Relaxed surfaces of Zr6Cu7Zn16 (Fm-3m)

Miller indices refer to the conventional cell with roughly a = 12.2 Å. A slab's termination, or an adsorbate's site, needn't be the most stable one. Unless it was free, the lattice is the bulk crystal's, which may come from another functional.

A (111) slab with Cu4Zn8 beyond the crystal's formula (Cu18Zn40Zr12), relaxed in r2SCAN:
70
Lattice="8.4814 0 0 -4.2407 7.3451 0 0 0 30.5118" pbc="T T F"
Zn 2.022 1.168 7.726
Zn 6.459 1.168 7.726
Zn 4.241 5.01 7.726
Zn 4.241 2.448 8.212
Zn 0 4.897 8.308
Cu 4.241 0.042 8.361
Cu 2.157 3.652 8.361
Cu 6.325 3.652 8.361
Cu 0 0 8.503
Zn 0 2.4 9.048
Zn -2.162 6.145 9.048
Zn 2.162 6.145 9.048
Zr 2.574 1.486 10.428
Zr 5.908 1.486 10.428
Zr 4.241 4.373 10.428
Zn -1.384 4.098 10.637
Zn 1.384 4.098 10.637
Zn 0 6.494 10.637
Zn 0 0 10.896
Cu 0 2.448 11.778
Cu -2.121 6.121 11.778
Cu 2.121 6.121 11.778
Zn 0 4.897 12.772
Zn 1.397 0.806 12.96
Zn 7.085 0.806 12.96
Zn 4.241 5.733 12.96
Zr 4.241 0.526 13.132
Zr 2.576 3.41 13.132
Zr 5.906 3.41 13.132
Zn 0 2.544 14.433
Zn -2.038 6.073 14.433
Zn 2.038 6.073 14.433
Zn 0 0 15.238
Cu 2.12 1.224 15.256
Cu 6.361 1.224 15.256
Zn 4.241 2.448 15.273
Cu 0 4.897 15.256
Cu 4.241 4.897 15.256
Zn -2.038 3.72 16.079
Zn 2.038 3.72 16.079
Zn 0 7.25 16.079
Zr 0 1.923 17.379
Zr -2.576 6.384 17.379
Zr 2.576 6.384 17.379
Zn 2.844 1.642 17.552
Zn 5.637 1.642 17.552
Zn 4.241 4.061 17.552
Zn 0 4.897 17.739
Cu 4.241 0.001 18.734
Cu 2.121 3.672 18.734
Cu 6.36 3.672 18.734
Zn 4.241 2.448 19.616
Zn 0 3.299 19.875
Zn -1.384 5.696 19.875
Zn 1.384 5.696 19.875
Zr 1.667 0.962 20.083
Zr 6.815 0.962 20.083
Zr 4.241 5.42 20.083
Zn 4.241 0.048 21.464
Zn 2.162 3.649 21.464
Zn 6.32 3.649 21.464
Cu 4.241 2.448 22.009
Cu 0 2.406 22.151
Zn 0 4.897 22.204
Cu -2.157 6.142 22.151
Cu 2.157 6.142 22.151
Zn 0 0 22.3
Zn 2.218 1.281 22.786
Zn 6.263 1.281 22.786
Zn 4.241 4.783 22.786

A (111) slab with Cu4Zn14 beyond the crystal's formula (Cu11Zn30Zr6), relaxed in r2SCAN:
47
Lattice="8.4814 0 0 -4.2407 7.3451 0 0 0 26.1259" pbc="T T F"
Zn 4.241 0.211 8.203
Zn 2.303 3.567 8.203
Zn 6.178 3.567 8.203
Zn 0 2.485 8.805
Zn -2.088 6.102 8.805
Zn 2.088 6.102 8.805
Zn 0 0 9.442
Cu 2.112 1.219 9.428
Cu 6.37 1.219 9.428
Cu 0 4.897 9.427
Cu 4.241 4.907 9.428
Zn 4.241 2.448 9.513
Zn -1.951 3.77 10.62
Zn 1.951 3.77 10.62
Zn 0 7.15 10.62
Zr 0 1.865 11.716
Zr -2.625 6.412 11.716
Zr 2.625 6.412 11.716
Zn 2.847 1.644 11.831
Zn 5.634 1.644 11.831
Zn 4.241 4.058 11.831
Zn 0 4.897 12.101
Cu 4.241 0 13.063
Cu -2.12 3.673 13.063
Cu 2.12 3.673 13.063
Zn 4.241 2.448 14.024
Zn 0 3.287 14.295
Zn -1.394 5.701 14.295
Zn 1.394 5.701 14.295
Zr 1.615 0.933 14.41
Zr 6.866 0.933 14.41
Zr 4.241 5.48 14.41
Zn 4.241 0.195 15.506
Zn 2.289 3.575 15.506
Zn 6.192 3.575 15.506
Zn 0 4.897 16.613
Zn 0 0 16.684
Cu 0 2.439 16.697
Cu 4.241 2.448 16.699
Cu -2.129 6.126 16.697
Cu 2.129 6.126 16.697
Zn 2.152 1.243 17.321
Zn 6.329 1.243 17.321
Zn 4.241 4.86 17.321
Zn -1.937 3.778 17.923
Zn 1.937 3.778 17.923
Zn 0 7.134 17.923

A (111) slab with Cu2Zn10 beyond the crystal's formula (Cu16Zn42Zr12), relaxed in r2SCAN:
70
Lattice="8.4814 0 0 -4.2407 7.3451 0 0 0 30.5118" pbc="T T F"
Zn 2.034 1.107 7.696
Zn 6.482 1.155 7.719
Zn 4.299 5.031 7.696
Zn 4.247 2.445 8.174
Zn 2.143 3.659 8.229
Zn -0.021 4.909 8.31
Cu 4.256 0.047 8.368
Cu 6.328 3.636 8.368
Cu -4.226 7.337 8.509
Zn -0.009 2.379 9.076
Zn -2.158 6.142 9.057
Zn 2.176 6.163 9.076
Zr 2.56 1.462 10.429
Zr 5.895 1.493 10.413
Zr 4.255 4.397 10.429
Zn -1.369 4.097 10.637
Zn 1.407 4.084 10.624
Zn 0.008 6.482 10.637
Zn 8.475 0.004 10.903
Cu 0.01 2.451 11.79
Cu -2.111 6.115 11.788
Cu 2.123 6.111 11.79
Zn 0.011 4.89 12.772
Zn 1.397 0.8 12.963
Zn 7.08 0.809 12.955
Zn 4.247 5.736 12.963
Zr 4.242 0.524 13.133
Zr 2.595 3.398 13.12
Zr 5.908 3.409 13.133
Zn 0.006 2.546 14.431
Zn -2.038 6.073 14.442
Zn 2.039 6.067 14.431
Zn 8.479 0.001 15.235
Cu 2.12 1.224 15.256
Cu 6.361 1.224 15.256
Zn 4.243 2.447 15.277
Cu 0 4.897 15.256
Cu 4.241 4.897 15.256
Zn -2.039 3.726 16.081
Zn 2.038 3.72 16.07
Zn -0.006 7.248 16.081
Zr -0.001 1.924 17.379
Zr -2.595 6.395 17.391
Zr 2.574 6.384 17.379
Zn 2.844 1.649 17.549
Zn 4.235 4.058 17.549
Zn 5.642 1.64 17.557
Zn -0.011 4.903 17.74
Cu -2.123 3.683 18.722
Cu 2.111 3.678 18.724
Cu -0.01 7.342 18.722
Zn 4.247 2.445 19.608
Zn -0.008 3.311 19.875
Zn -1.407 5.709 19.888
Zn 1.369 5.697 19.875
Zr 1.68 0.986 20.082
Zr 6.827 0.955 20.099
Zr 4.227 5.397 20.082
Zn 4.25 0.069 21.435
Zn 6.306 3.63 21.435
Zn 2.158 3.651 21.455
Cu 4.226 2.457 22.003
Cu -0.016 2.402 22.144
Cu 2.153 6.158 22.144
Zn 0.021 4.885 22.202
Zn 8.475 0.004 22.338
Zn -2.143 6.134 22.283
Zn 2.207 1.342 22.816
Zn 6.241 1.294 22.792
Zn 4.182 4.763 22.816

A (111) slab with Cu2Zn10 beyond the crystal's formula (Cu16Zn42Zr12), relaxed in r2SCAN:
70
Lattice="8.4814 0 0 -4.2407 7.3451 0 0 0 30.5118" pbc="T T F"
Zn 2.084 1.203 7.696
Zn 6.397 1.203 7.696
Zn 4.241 4.938 7.696
Zn 0 0 8.238
Zn 4.241 2.448 8.207
Zn 0 4.897 8.315
Cu 4.241 0.04 8.373
Cu 2.155 3.653 8.373
Cu 6.327 3.653 8.373
Zn 0 2.399 9.075
Zn -2.163 6.146 9.075
Zn 2.163 6.146 9.075
Zr 2.579 1.489 10.446
Zr 5.903 1.489 10.446
Zr 4.241 4.367 10.446
Zn -1.386 4.097 10.647
Zn 1.386 4.097 10.647
Zn 0 6.497 10.647
Zn 0 0 10.805
Cu 0 2.448 11.788
Cu -2.121 6.121 11.788
Cu 2.121 6.121 11.788
Zn 0 4.897 12.774
Zn 1.386 0.8 12.954
Zn 7.095 0.8 12.954
Zn 4.241 5.745 12.954
Zr 4.241 0.524 13.138
Zr 2.574 3.411 13.138
Zr 5.907 3.411 13.138
Zn 0 2.545 14.434
Zn -2.037 6.073 14.434
Zn 2.037 6.073 14.434
Zn 0 0 15.227
Cu 2.12 1.224 15.256
Cu 6.361 1.224 15.256
Zn 4.241 2.448 15.284
Cu 0 4.897 15.256
Cu 4.241 4.897 15.256
Zn -2.037 3.721 16.078
Zn 2.037 3.721 16.078
Zn 0 7.249 16.078
Zr 0 1.924 17.374
Zr -2.574 6.383 17.374
Zr 2.574 6.383 17.374
Zn 2.855 1.648 17.558
Zn 5.627 1.648 17.558
Zn 4.241 4.049 17.558
Zn 0 4.897 17.738
Cu 4.241 0.001 18.724
Cu -2.121 3.672 18.724
Cu 2.121 3.672 18.724
Zn 4.241 2.448 19.706
Zn 0 3.297 19.865
Zn -1.386 5.697 19.865
Zn 1.386 5.697 19.865
Zr 1.662 0.959 20.066
Zr 6.82 0.959 20.066
Zr 4.241 5.426 20.066
Zn 4.241 0.049 21.437
Zn 2.163 3.648 21.437
Zn 6.318 3.648 21.437
Cu 0 2.409 22.138
Cu -2.155 6.141 22.138
Cu 2.155 6.141 22.138
Zn 0 4.897 22.196
Zn 0 0 22.305
Zn 4.241 2.448 22.274
Zn 2.156 1.245 22.816
Zn 6.325 1.245 22.816
Zn 4.241 4.855 22.816

A (111) slab with Cu8Zn18 beyond the crystal's formula (Cu36Zn82Zr24), relaxed in r2SCAN:
142
Lattice="8.4814 0 0 0 14.6902 0 0 0 33.8353" pbc="T T F"
Zn 0 4.826 7.946
Zn 0 2.516 9.308
Zn 2.045 6.078 9.334
Zn 6.436 6.078 9.334
Zn 4.241 9.912 9.408
Zn 2.22 13.408 9.404
Zn 6.261 13.408 9.404
Zn 4.241 7.344 9.843
Zn 0 0.001 9.85
Zn 4.241 2.443 9.913
Cu 2.085 1.203 10.015
Cu 6.396 1.203 10.015
Cu 4.241 4.937 10.01
Cu 2.157 8.548 10.023
Cu 6.324 8.548 10.023
Zn 0 9.802 9.956
Cu 0 12.287 10.034
Cu 4.241 12.243 10.155
Cu 0 4.894 10.275
Zn 2.11 3.681 10.724
Zn 6.371 3.681 10.724
Zn 0 7.329 10.723
Zn 2.168 11.045 10.721
Zn 6.314 11.045 10.721
Zn 4.241 14.64 10.717
Zr 0 1.975 12.045
Zr 2.55 6.369 12.058
Zr 5.931 6.369 12.058
Zr 4.241 9.236 12.107
Zr 1.641 13.742 12.106
Zr 6.84 13.742 12.106
Zn 2.855 1.653 12.296
Zn 5.626 1.653 12.296
Zn 4.241 4.056 12.301
Zn 1.389 8.988 12.302
Zn 7.093 8.988 12.302
Zn 0 11.386 12.301
Zn 4.241 12.239 12.545
Zn 0 4.904 12.638
Cu 2.123 11.01 13.443
Cu 6.359 11.01 13.443
Cu 4.241 14.688 13.433
Cu 2.127 3.677 13.451
Cu 6.354 3.677 13.451
Cu 0 7.351 13.459
Zn 4.241 2.453 14.437
Zn 0 9.783 14.431
Zn 0 3.268 14.626
Zn 1.41 5.714 14.63
Zn 7.071 5.714 14.63
Zn 4.241 10.636 14.622
Zn 2.846 13.042 14.619
Zn 5.635 13.042 14.619
Zr 1.65 0.947 14.781
Zr 6.831 0.947 14.781
Zr 4.241 5.45 14.79
Zr 2.57 8.317 14.815
Zr 5.911 8.317 14.815
Zr 0 12.731 14.82
Zn 4.241 0.102 16.074
Zn 2.212 3.619 16.081
Zn 6.27 3.619 16.081
Zn 0 7.441 16.107
Zn 2.046 10.97 16.109
Zn 6.436 10.97 16.109
Cu 0 2.438 16.911
Cu 4.241 2.442 16.926
Zn 0 4.889 16.89
Cu 2.12 6.121 16.918
Cu 6.361 6.121 16.918
Zn 4.241 7.353 16.946
Cu 0 9.8 16.91
Cu 4.241 9.803 16.924
Zn 4.241 12.251 16.9
Cu 2.12 13.466 16.918
Cu 6.361 13.466 16.918
Zn 0 14.681 16.935
Zn 2.195 1.271 17.726
Zn 6.286 1.271 17.726
Zn 4.241 4.801 17.728
Zn 2.029 8.623 17.755
Zn 6.452 8.623 17.755
Zn 0 12.14 17.761
Zr 1.67 3.925 19.02
Zr 6.811 3.925 19.02
Zr 0 6.792 19.045
Zr 4.241 14.202 19.015
Zr 2.59 11.295 19.054
Zr 5.891 11.295 19.054
Zn 0 1.606 19.213
Zn 2.831 6.527 19.205
Zn 5.651 6.527 19.205
Zn 4.241 8.974 19.21
Zn 1.394 13.89 19.217
Zn 7.087 13.89 19.217
Zn 4.241 2.459 19.404
Zn 0 9.789 19.398
Cu 2.118 1.232 20.392
Cu 6.363 1.232 20.392
Cu 4.241 4.891 20.377
Cu 2.114 8.565 20.385
Cu 6.368 8.565 20.385
Cu 0 12.244 20.402
Zn 4.241 7.337 21.197
Zn 0 0.003 21.29
Zn 4.241 0.856 21.534
Zn 2.852 3.254 21.533
Zn 5.629 3.254 21.533
Zn 0 8.186 21.534
Zn 1.386 10.589 21.54
Zn 7.096 10.589 21.54
Zr 0 3.006 21.729
Zr 2.599 13.19 21.729
Zr 5.882 13.19 21.729
Zr 1.691 5.873 21.777
Zr 6.791 5.873 21.777
Zr 4.241 10.266 21.791
Zn 2.073 1.197 23.114
Zn 6.408 1.197 23.114
Zn 4.241 4.912 23.113
Zn 2.13 8.561 23.112
Zn 6.351 8.561 23.112
Zn 0 12.293 23.118
Cu 4.241 7.348 23.56
Cu 0 14.689 23.68
Cu 2.083 3.693 23.812
Cu 6.398 3.693 23.812
Cu 0 7.304 23.825
Cu 2.155 11.038 23.82
Cu 6.326 11.038 23.82
Cu 4.241 14.645 23.801
Zn 4.241 2.44 23.879
Zn 0 9.799 23.922
Zn 0 4.898 23.993
Zn 4.241 12.24 23.985
Zn 0 2.33 24.427
Zn 2.021 13.524 24.432
Zn 6.461 13.524 24.432
Zn 2.196 6.164 24.501
Zn 6.286 6.164 24.501
Zn 4.241 9.726 24.528
Zn 4.241 7.416 25.889

A (111) slab with Zn12 beyond the crystal's formula (Cu14Zn44Zr12), relaxed in r2SCAN:
70
Lattice="8.4814 0 0 -4.2407 7.3451 0 0 0 30.5118" pbc="T T F"
Zn 1.976 1.141 7.671
Zn 6.523 1.193 7.689
Zn 4.295 5.053 7.689
Zn 4.243 2.45 8.132
Zn 4.251 0.032 8.241
Zn 2.153 3.665 8.241
Zn -0.033 4.878 8.301
Cu 6.308 3.642 8.378
Cu 0.006 0.003 8.51
Zn -0.011 2.383 9.08
Zn -2.182 6.144 9.08
Zn 2.192 6.162 9.102
Zr 2.538 1.465 10.443
Zr 5.918 1.493 10.417
Zr 4.252 4.379 10.417
Zn -1.364 4.109 10.634
Zn 1.396 4.098 10.623
Zn 0.007 6.505 10.623
Zn 4.232 7.34 10.908
Cu 0.01 2.459 11.794
Cu -2.106 6.124 11.794
Cu 2.114 6.117 11.799
Zn 0.007 4.901 12.772
Zn 1.39 0.802 12.967
Zn 7.084 0.812 12.957
Zn 4.245 5.729 12.957
Zr 4.242 0.541 13.123
Zr 2.59 3.403 13.123
Zr 5.906 3.41 13.131
Zn 0.003 2.546 14.438
Zn -2.034 6.075 14.438
Zn 2.036 6.072 14.431
Zn 4.239 7.344 15.232
Cu 2.12 1.224 15.256
Cu 6.361 1.224 15.256
Zn 4.242 2.449 15.28
Cu 0 4.897 15.256
Cu 4.241 4.897 15.256
Zn -2.036 3.721 16.081
Zn 2.034 3.719 16.074
Zn -0.003 7.248 16.074
Zr -0.001 1.907 17.389
Zr -2.59 6.39 17.389
Zr 2.575 6.384 17.381
Zn 2.851 1.646 17.545
Zn 5.638 1.637 17.555
Zn 4.237 4.064 17.555
Zn -0.007 4.893 17.74
Cu -2.114 3.676 18.713
Cu 2.106 3.669 18.717
Cu -0.01 7.335 18.717
Zn 4.249 2.453 19.604
Zn -0.007 3.289 19.888
Zn -1.396 5.695 19.888
Zn 1.364 5.684 19.878
Zr 1.703 0.983 20.069
Zr 6.804 0.956 20.095
Zr 4.23 5.415 20.095
Zn 4.252 0.065 21.432
Zn 2.182 3.65 21.432
Zn 6.289 3.631 21.41
Cu 4.235 2.445 22.002
Cu 2.174 6.152 22.134
Zn 0.033 4.916 22.211
Zn -0.01 2.417 22.271
Zn -2.153 6.128 22.271
Zn 4.238 7.344 22.38
Zn 2.264 1.307 22.841
Zn 6.199 1.255 22.823
Zn 4.187 4.741 22.823

A (111) slab with Cu5Zn30Zr6 beyond the crystal's formula (Cu12Zn46Zr12), relaxed in r2SCAN:
70
Lattice="8.4814 0 0 -4.2407 7.3451 0 0 0 30.5118" pbc="T T F"
Zn 1.965 1.135 7.673
Zn 6.516 1.135 7.673
Zn 4.241 5.076 7.673
Zn 4.241 2.448 8.101
Zn 4.241 0.042 8.251
Zn 2.157 3.651 8.251
Zn 6.325 3.651 8.251
Zn 0 4.897 8.27
Cu 0 0 8.515
Zn 0 2.37 9.094
Zn -2.188 6.16 9.094
Zn 2.188 6.16 9.094
Zr 2.555 1.475 10.441
Zr 5.926 1.475 10.441
Zr 4.241 4.395 10.441
Zn -1.381 4.1 10.621
Zn 1.381 4.1 10.621
Zn 0 6.491 10.621
Zn 0 0 10.914
Cu 0 2.459 11.798
Cu -2.111 6.116 11.798
Cu 2.111 6.116 11.798
Zn 0 4.897 12.772
Zn 1.397 0.806 12.963
Zn 7.085 0.806 12.963
Zn 4.241 5.732 12.963
Zr 4.241 0.537 13.125
Zr 2.586 3.404 13.125
Zr 5.896 3.404 13.125
Zn 0 2.547 14.435
Zn -2.035 6.071 14.435
Zn 2.035 6.071 14.435
Zn 0 0 15.228
Cu 2.12 1.224 15.256
Cu 6.361 1.224 15.256
Zn 4.241 2.448 15.284
Cu 0 4.897 15.256
Cu 4.241 4.897 15.256
Zn -2.035 3.722 16.077
Zn 2.035 3.722 16.077
Zn 0 7.246 16.077
Zr 0 1.911 17.387
Zr -2.586 6.39 17.387
Zr 2.586 6.39 17.387
Zn 2.844 1.642 17.549
Zn 5.638 1.642 17.549
Zn 4.241 4.061 17.549
Zn 0 4.897 17.74
Cu -2.111 3.678 18.713
Cu 2.111 3.678 18.713
Cu 0 7.335 18.713
Zn 4.241 2.448 19.598
Zn 0 3.302 19.891
Zn -1.381 5.694 19.891
Zn 1.381 5.694 19.891
Zr 1.686 0.973 20.071
Zr 6.796 0.973 20.071
Zr 4.241 5.399 20.071
Zn 4.241 0.078 21.418
Zn 2.188 3.633 21.418
Zn 6.293 3.633 21.418
Cu 4.241 2.448 21.997
Zn 0 4.897 22.242
Zn 0 2.406 22.261
Zn -2.157 6.142 22.261
Zn 2.157 6.142 22.261
Zn 0 0 22.41
Zn 2.275 1.314 22.839
Zn 6.206 1.314 22.839
Zn 4.241 4.718 22.839

A (111) slab with Cu3Zn32Zr6 beyond the crystal's formula (Cu10Zn48Zr12), relaxed in r2SCAN:
70
Lattice="8.4814 0 0 -4.2407 7.3451 0 0 0 30.5118" pbc="T T F"
Zn 2.042 1.179 7.65
Zn 6.439 1.179 7.65
Zn 4.241 4.987 7.65
Zn 4.241 2.448 8.073
Zn 0 4.897 8.248
Zn 0 0 8.285
Zn 4.241 0.034 8.265
Zn 2.15 3.656 8.265
Zn 6.332 3.656 8.265
Zn 0 2.375 9.114
Zn -2.184 6.158 9.114
Zn 2.184 6.158 9.114
Zr 2.57 1.484 10.46
Zr 5.911 1.484 10.46
Zr 4.241 4.377 10.46
Zn -1.379 4.1 10.632
Zn 1.379 4.1 10.632
Zn 0 6.489 10.632
Zn 0 0 10.851
Cu 0 2.457 11.808
Cu -2.113 6.117 11.808
Cu 2.113 6.117 11.808
Zn 0 4.897 12.775
Zn 1.391 0.803 12.959
Zn 7.09 0.803 12.959
Zn 4.241 5.739 12.959
Zr 4.241 0.535 13.132
Zr 2.584 3.405 13.132
Zr 5.898 3.405 13.132
Zn 0 2.549 14.434
Zn -2.033 6.071 14.434
Zn 2.033 6.071 14.434
Zn 0 0 15.222
Cu 2.12 1.224 15.256
Cu 6.361 1.224 15.256
Zn 4.241 2.448 15.29
Cu 0 4.897 15.256
Cu 4.241 4.897 15.256
Zn -2.033 3.723 16.078
Zn 2.033 3.723 16.078
Zn 0 7.245 16.078
Zr 0 1.914 17.38
Zr -2.584 6.388 17.38
Zr 2.584 6.388 17.38
Zn 2.849 1.645 17.553
Zn 5.632 1.645 17.553
Zn 4.241 4.055 17.553
Zn 0 4.897 17.737
Cu -2.113 3.677 18.704
Cu 2.113 3.677 18.704
Cu 0 7.337 18.704
Zn 4.241 2.448 19.661
Zn 0 3.304 19.88
Zn -1.379 5.693 19.88
Zn 1.379 5.693 19.88
Zr 1.67 0.964 20.052
Zr 6.811 0.964 20.052
Zr 4.241 5.416 20.052
Zn 4.241 0.073 21.397
Zn 2.184 3.636 21.397
Zn 6.297 3.636 21.397
Zn 0 2.414 22.247
Zn 4.241 2.448 22.227
Zn -2.15 6.138 22.247
Zn 2.15 6.138 22.247
Zn 0 4.897 22.264
Zn 0 0 22.438
Zn 2.199 1.269 22.862
Zn 6.283 1.269 22.862
Zn 4.241 4.806 22.862

A (111) slab with Cu21Zn14Zr6 beyond the crystal's formula (Cu28Zn30Zr12), relaxed in r2SCAN:
70
Lattice="8.4814 0 0 -4.2407 7.3451 0 0 0 30.5118" pbc="T T F"
Cu 2.064 1.191 7.897
Cu 6.418 1.191 7.897
Cu 4.241 4.962 7.897
Cu 4.241 0.045 8.386
Cu 4.241 2.448 8.352
Cu 2.16 3.65 8.386
Cu 6.322 3.65 8.386
Cu 0 0 8.562
Cu 0 4.897 8.619
Zn 0 2.404 8.954
Zn -2.159 6.143 8.954
Zn 2.159 6.143 8.954
Zr 2.534 1.463 10.403
Zr 5.947 1.463 10.403
Zr 4.241 4.419 10.403
Zn -1.371 4.105 10.648
Zn 1.371 4.105 10.648
Zn 0 6.48 10.648
Zn 0 0 10.952
Cu 0 2.436 11.769
Cu -2.131 6.127 11.769
Cu 2.131 6.127 11.769
Zn 0 4.897 12.791
Zn 1.401 0.809 12.975
Zn 7.08 0.809 12.975
Zn 4.241 5.727 12.975
Zr 4.241 0.517 13.122
Zr 2.568 3.414 13.122
Zr 5.913 3.414 13.122
Zn 0 2.543 14.438
Zn -2.038 6.073 14.438
Zn 2.038 6.073 14.438
Zn 4.241 2.448 15.25
Zn 0 0 15.262
Cu 2.12 1.224 15.256
Cu 6.361 1.224 15.256
Cu 0 4.897 15.256
Cu 4.241 4.897 15.256
Zn -2.038 3.72 16.074
Zn 2.038 3.72 16.074
Zn 0 7.25 16.074
Zr 0 1.931 17.39
Zr -2.568 6.379 17.39
Zr 2.568 6.379 17.39
Zn 2.84 1.64 17.537
Zn 5.642 1.64 17.537
Zn 4.241 4.066 17.537
Zn 0 4.897 17.721
Cu 4.241 0.013 18.743
Cu 2.131 3.666 18.743
Cu 6.35 3.666 18.743
Zn 4.241 2.448 19.56
Zn 0 3.313 19.864
Zn -1.371 5.688 19.864
Zn 1.371 5.688 19.864
Zr 1.707 0.985 20.109
Zr 6.775 0.985 20.109
Zr 4.241 5.375 20.109
Zn 4.241 0.044 21.558
Zn 2.159 3.65 21.558
Zn 6.323 3.65 21.558
Cu 4.241 2.448 21.949
Cu 0 4.897 21.893
Cu 0 2.403 22.126
Cu -2.16 6.144 22.126
Cu 2.16 6.144 22.126
Cu 0 0 22.16
Cu 2.177 1.257 22.615
Cu 6.304 1.257 22.615
Cu 4.241 4.831 22.615

A (111) slab with Cu6Zn16 beyond the crystal's formula (Cu34Zn80Zr24), relaxed in r2SCAN:
138
Lattice="8.4814 0 0 0 14.6902 0 0 0 30.5118" pbc="T T F"
Zn 4.241 5.014 7.7
Zn 2.226 8.528 7.715
Zn 6.256 8.528 7.715
Zn 2.014 1.152 7.864
Zn 6.467 1.152 7.864
Zn 0 12.381 7.875
Zn 0 9.769 8.24
Zn 4.241 2.482 8.258
Zn 0 4.876 8.331
Cu 0 7.372 8.336
Cu 4.241 0.046 8.414
Cu 2.127 3.634 8.367
Cu 6.355 3.634 8.367
Cu 2.071 11.03 8.382
Cu 6.41 11.03 8.382
Zn 4.241 12.269 8.376
Cu 4.241 7.348 8.51
Zn 2.155 6.145 9.023
Zn 6.326 6.145 9.023
Zn 4.241 9.763 9.031
Zn 0 2.323 9.105
Zn 2.022 13.526 9.114
Zn 6.459 13.526 9.114
Zr 4.241 4.418 10.393
Zr 1.691 8.828 10.412
Zr 6.79 8.828 10.412
Zr 2.626 1.511 10.496
Zr 5.856 1.511 10.496
Zr 0 11.663 10.509
Zn 0 0 10.597
Zn 1.385 4.111 10.647
Zn 7.097 4.111 10.647
Zn 0 6.51 10.629
Zn 2.865 11.439 10.657
Zn 5.616 11.439 10.657
Zn 4.241 13.822 10.678
Zn 4.241 7.355 10.903
Cu 0 2.426 11.747
Cu 2.115 6.135 11.778
Cu 6.366 6.135 11.778
Cu 4.241 9.789 11.794
Cu 2.087 13.472 11.762
Cu 6.394 13.472 11.762
Zn 0 4.899 12.776
Zn 4.241 12.239 12.776
Zn 1.372 0.792 12.949
Zn 7.11 0.792 12.949
Zn 4.241 5.736 12.948
Zn 2.843 8.155 12.964
Zn 5.639 8.155 12.964
Zn 0 13.103 12.965
Zr 2.587 3.403 13.132
Zr 5.894 3.403 13.132
Zr 0 7.894 13.113
Zr 4.241 0.487 13.182
Zr 1.681 10.767 13.157
Zr 6.801 10.767 13.157
Zn 0 2.544 14.401
Zn 2.029 6.074 14.42
Zn 6.452 6.074 14.42
Zn 2.19 13.419 14.439
Zn 6.291 13.419 14.439
Zn 4.241 9.887 14.453
Zn 0 0.007 15.235
Cu 4.241 4.892 15.238
Zn 4.241 7.34 15.237
Cu 4.241 12.257 15.249
Cu 2.12 1.224 15.256
Cu 6.361 1.224 15.256
Zn 4.241 2.442 15.277
Cu 0 4.881 15.263
Cu 2.12 8.569 15.256
Cu 6.361 8.569 15.256
Zn 0 9.799 15.275
Cu 0 12.247 15.274
Zn 2.051 3.72 16.073
Zn 6.431 3.72 16.073
Zn 0 7.252 16.059
Zn 2.211 11.064 16.092
Zn 6.27 11.064 16.092
Zn 4.241 14.595 16.11
Zr 0 1.961 17.33
Zr 2.56 6.372 17.355
Zr 5.922 6.372 17.355
Zr 4.241 9.245 17.399
Zr 1.653 13.736 17.38
Zr 6.828 13.736 17.38
Zn 4.241 4.036 17.547
Zn 1.398 8.984 17.548
Zn 7.083 8.984 17.548
Zn 2.869 1.656 17.563
Zn 5.612 1.656 17.563
Zn 0 11.403 17.563
Zn 0 4.9 17.736
Zn 4.241 12.24 17.736
Cu 2.154 3.666 18.75
Cu 6.328 3.666 18.75
Cu 0 7.35 18.718
Cu 2.126 11.003 18.734
Cu 6.356 11.003 18.734
Cu 4.241 0.022 18.764
Zn 0 9.784 19.609
Zn 0 3.317 19.834
Zn 4.241 2.448 19.915
Zn 1.375 5.7 19.854
Zn 7.106 5.7 19.854
Zn 4.241 10.628 19.883
Zn 2.856 13.028 19.865
Zn 5.625 13.028 19.865
Zr 1.615 0.937 20.016
Zr 6.866 0.937 20.016
Zr 4.241 5.476 20.003
Zr 2.55 8.311 20.1
Zr 5.932 8.311 20.1
Zr 0 12.721 20.118
Zn 4.241 0.126 21.407
Zn 2.218 3.612 21.398
Zn 6.263 3.612 21.398
Zn 0 7.376 21.481
Zn 2.086 10.994 21.489
Zn 6.396 10.994 21.489
Cu 0 9.791 22.002
Cu 0 2.403 22.098
Zn 0 4.87 22.136
Cu 2.169 6.109 22.129
Cu 6.312 6.109 22.129
Cu 2.114 13.504 22.145
Cu 6.367 13.504 22.145
Cu 4.241 9.766 22.175
Zn 4.241 12.263 22.181
Zn 4.241 7.369 22.272
Zn 0 14.656 22.254
Zn 2.227 1.297 22.648
Zn 6.255 1.297 22.648
Zn 4.241 4.757 22.637
Zn 2.015 8.611 22.797
Zn 6.466 8.611 22.797
Zn 0 12.124 22.812
